Relaxed structures: WMo4Si3

Films of WMo4Si3 with (101) faces were cut to different thicknesses. Each has the bulk's composition, and bare surfaces. Indices refer to the conventional cell of the ordered crystal (I4/mcm). The in-plane lattice was held at the bulk's, and all atoms relaxed.

The (101) surface of WMo4Si3 (I4/mcm), 4.4 Å film, relaxed in r2SCAN:
16
Lattice="7.2377 -0.0003 0 -0.839 7.1889 0 0 0 16.7097" pbc="T T F"
Si 6.811 0.352 6.96
Si 3.098 1.458 7.012
Si 0.446 3.878 7.03
Mo 5.476 5.096 7.228
Mo 1.01 6.354 7.312
W 2.988 4.021 7.351
Mo 5.494 2.4 7.483
Mo 3.679 6.782 8.156
Mo 1.042 1.899 8.554
Mo 6.465 6.281 9.227
Mo 3.711 2.328 9.398
W 1.733 4.661 9.359
Mo 6.483 3.585 9.482
Si 2.462 0.034 9.698
Si 4.275 4.804 9.679
Si 5.987 1.141 9.75

The (101) surface of WMo4Si3 (I4/mcm), 4.4 Å film, relaxed in PBEsol:
16
Lattice="7.2111 0 0 -0.8356 7.1625 0 0 0 16.7097" pbc="T T F"
Si 6.798 0.349 6.975
Si 3.081 1.458 7.024
Si 0.461 3.837 7.017
Mo 5.471 5.064 7.238
Mo 1.006 6.317 7.318
W 2.998 4.022 7.359
Mo 5.484 2.393 7.473
Mo 3.668 6.758 8.144
Mo 1.036 1.892 8.566
Mo 6.431 6.257 9.236
Mo 3.698 2.333 9.391
W 1.706 4.628 9.351
Mo 6.445 3.586 9.472
Si 2.459 0.029 9.686
Si 5.953 1.139 9.734
Si 4.243 4.814 9.693

The (101) surface of WMo4Si3 (I4/mcm), 6.6 Å film, relaxed in r2SCAN:
24
Lattice="7.2377 -0.0003 0 -0.839 7.1889 0 0 0 18.8936" pbc="T T F"
Mo 5.248 5.196 6.792
Si 6.784 0.469 7.046
Si 3.098 1.569 7.061
W 2.914 4.093 7.2
Mo 1.058 6.473 7.338
Si 0.238 4.085 7.46
Mo 5.39 2.627 7.612
Mo 3.634 6.795 8.022
Mo 1.011 1.943 8.589
Si 4.467 4.555 9.181
Mo 6.458 6.062 9.224
Si 5.966 1.105 9.447
W 1.877 4.642 9.447
Si 2.33 0.015 9.714
Mo 3.595 2.168 9.671
Mo 6.535 3.469 10.305
Mo 3.812 6.637 10.872
Mo 0.308 0.709 11.282
Si 1.514 2.95 11.435
Mo 3.791 4.04 11.557
W 1.211 5.609 11.695
Si 5.24 1.843 11.849
Si 5.921 5.498 11.834
Mo 2.875 0.866 12.103

The (101) surface of WMo4Si3 (I4/mcm), 6.6 Å film, relaxed in PBEsol:
24
Lattice="7.2111 0 0 -0.8356 7.1625 0 0 0 18.8936" pbc="T T F"
Mo 5.247 5.171 6.808
Si 6.766 0.466 7.048
Si 3.087 1.554 7.075
W 2.908 4.078 7.213
Mo 1.05 6.439 7.34
Si 0.242 4.059 7.462
Mo 5.37 2.624 7.618
Mo 3.624 6.766 8.026
Mo 1.003 1.928 8.595
Si 4.458 4.546 9.188
Mo 6.444 6.041 9.226
Si 5.939 1.095 9.447
W 1.869 4.624 9.447
Si 2.328 0.024 9.706
Mo 3.582 2.17 9.669
Mo 6.503 3.451 10.299
Mo 3.794 6.615 10.869
Mo 0.313 0.707 11.277
Si 1.497 2.943 11.433
Mo 3.767 4.021 11.554
W 1.207 5.592 11.682
Si 5.219 1.843 11.847
Si 5.89 5.478 11.819
Mo 2.857 0.879 12.087

The (101) surface of WMo4Si3 (I4/mcm), 8.7 Å film, relaxed in r2SCAN:
32
Lattice="7.2377 -0.0003 0 -0.839 7.1889 0 0 0 21.0798" pbc="T T F"
Mo 5.294 5.195 6.839
Si 6.756 0.461 7.047
Si 3.089 1.551 7.054
W 2.893 4.077 7.175
Si 0.263 4.055 7.413
Mo 0.983 6.476 7.354
Mo 5.385 2.608 7.583
Mo 3.606 6.791 8.015
Mo 1.005 1.933 8.588
Si 4.476 4.575 9.175
Mo 6.519 6.079 9.278
Si 5.984 1.089 9.445
W 1.921 4.69 9.39
Mo 3.603 2.215 9.617
Si 2.348 0.078 9.839
Mo 6.523 3.553 10.234
Mo 3.759 6.622 10.846
Si 1.535 2.908 11.24
Mo 0.28 0.771 11.463
Si 5.136 1.896 11.635
W 1.123 5.485 11.689
Mo 3.763 4.096 11.801
Si 5.805 5.6 11.904
Mo 2.878 1.053 12.491
Mo 6.676 3.384 13.064
Mo 5.735 0.377 13.496
Mo 2.06 3.699 13.726
Si 2.781 6.119 13.666
W 0.151 6.098 13.904
Si 0.794 1.435 14.026
Si 4.364 2.525 14.033
Mo 4.987 4.979 14.241

The (101) surface of WMo4Si3 (I4/mcm), 8.7 Å film, relaxed in PBEsol:
32
Lattice="7.2111 0 0 -0.8356 7.1625 0 0 0 21.0798" pbc="T T F"
Mo 5.285 5.176 6.852
Si 6.745 0.46 7.059
Si 3.073 1.541 7.062
W 2.889 4.071 7.188
Si 0.259 4.033 7.434
Mo 0.994 6.444 7.362
Mo 5.358 2.606 7.593
Mo 3.595 6.767 8.026
Mo 1.005 1.923 8.604
Si 4.467 4.569 9.187
Mo 6.496 6.057 9.296
Si 5.964 1.083 9.448
W 1.913 4.672 9.395
Mo 3.592 2.214 9.615
Si 2.335 0.083 9.838
Mo 6.511 3.535 10.232
Mo 3.733 6.602 10.847
Si 1.534 2.892 11.242
Mo 0.277 0.761 11.465
Si 5.116 1.892 11.632
W 1.12 5.465 11.684
Mo 3.748 4.08 11.784
Si 5.778 5.569 11.892
Mo 2.864 1.052 12.475
Mo 6.65 3.37 13.054
Mo 5.722 0.369 13.486
Si 2.774 6.105 13.646
Mo 2.039 3.694 13.718
W 0.144 6.066 13.892
Si 0.796 1.434 14.018
Si 4.334 2.515 14.021
Mo 4.959 4.962 14.227

The (101) surface of WMo4Si3 (I4/mcm), 10.9 Å film, relaxed in r2SCAN:
40
Lattice="7.2377 -0.0003 0 -0.839 7.1889 0 0 0 23.2637" pbc="T T F"
Mo 5.284 5.194 6.824
Si 3.061 1.561 7.025
Si 6.787 0.453 7.073
W 2.912 4.096 7.142
Si 0.247 4.058 7.414
Mo 1.003 6.469 7.357
Mo 5.368 2.594 7.578
Mo 3.612 6.821 8.006
Mo 1.006 1.957 8.625
Si 4.449 4.6 9.163
Mo 6.464 6.073 9.336
W 1.91 4.697 9.362
Si 5.999 1.1 9.454
Mo 3.628 2.233 9.585
Si 2.341 0.07 9.798
Mo 6.501 3.578 10.221
Mo 3.76 6.657 10.854
Si 1.531 2.911 11.23
Mo 0.272 0.747 11.492
Si 5.157 1.884 11.632
W 1.102 5.461 11.632
Mo 3.755 4.089 11.773
Si 5.758 5.591 12.035
Mo 2.821 1.05 12.411
Mo 6.683 3.415 13.044
Si 2.842 6.066 13.467
Mo 5.681 0.406 13.68
Si 4.281 2.629 13.81
Mo 1.929 3.668 13.929
W 0.251 6.174 13.903
Si 0.699 1.496 14.101
Mo 4.871 4.959 14.64
Mo 3.002 0.922 15.259
Mo 5.838 2.176 15.687
Si -0.192 4.449 15.85
Mo 2.116 5.479 15.908
W -0.462 7.1 16.122
Si 3.546 3.338 16.192
Si 4.24 6.954 16.24
Mo 1.192 2.395 16.44

The (101) surface of WMo4Si3 (I4/mcm), 10.9 Å film, relaxed in PBEsol:
40
Lattice="7.2111 0 0 -0.8356 7.1625 0 0 0 23.2637" pbc="T T F"
Mo 5.278 5.179 6.847
Si 3.044 1.551 7.044
Si 6.771 0.458 7.085
W 2.907 4.088 7.162
Si 0.246 4.033 7.431
Mo 1 6.438 7.37
Mo 5.342 2.593 7.594
Mo 3.601 6.797 8.019
Mo 1.004 1.946 8.646
Si 4.438 4.589 9.18
Mo 6.445 6.051 9.35
W 1.902 4.678 9.37
Si 5.976 1.094 9.46
Mo 3.613 2.227 9.594
Si 2.33 0.073 9.802
Mo 6.484 3.563 10.228
Mo 3.739 6.631 10.855
Si 1.525 2.892 11.233
Mo 0.267 0.737 11.497
Si 5.136 1.876 11.632
W 1.099 5.441 11.632
Mo 3.734 4.07 11.768
Si 5.729 5.569 12.032
Mo 2.81 1.039 12.41
Mo 6.657 3.41 13.037
Si 2.836 6.041 13.463
Mo 5.662 0.403 13.671
Si 4.263 2.619 13.805
Mo 1.921 3.659 13.915
W 0.248 6.15 13.894
Si 0.702 1.497 14.084
Mo 4.849 4.942 14.619
Mo 2.992 0.921 15.246
Mo 5.825 2.163 15.671
Si -0.201 4.431 15.834
Mo 2.1 5.459 15.895
W -0.455 7.08 16.103
Si 3.539 3.335 16.18
Si 4.221 6.923 16.221
Mo 1.19 2.399 16.418
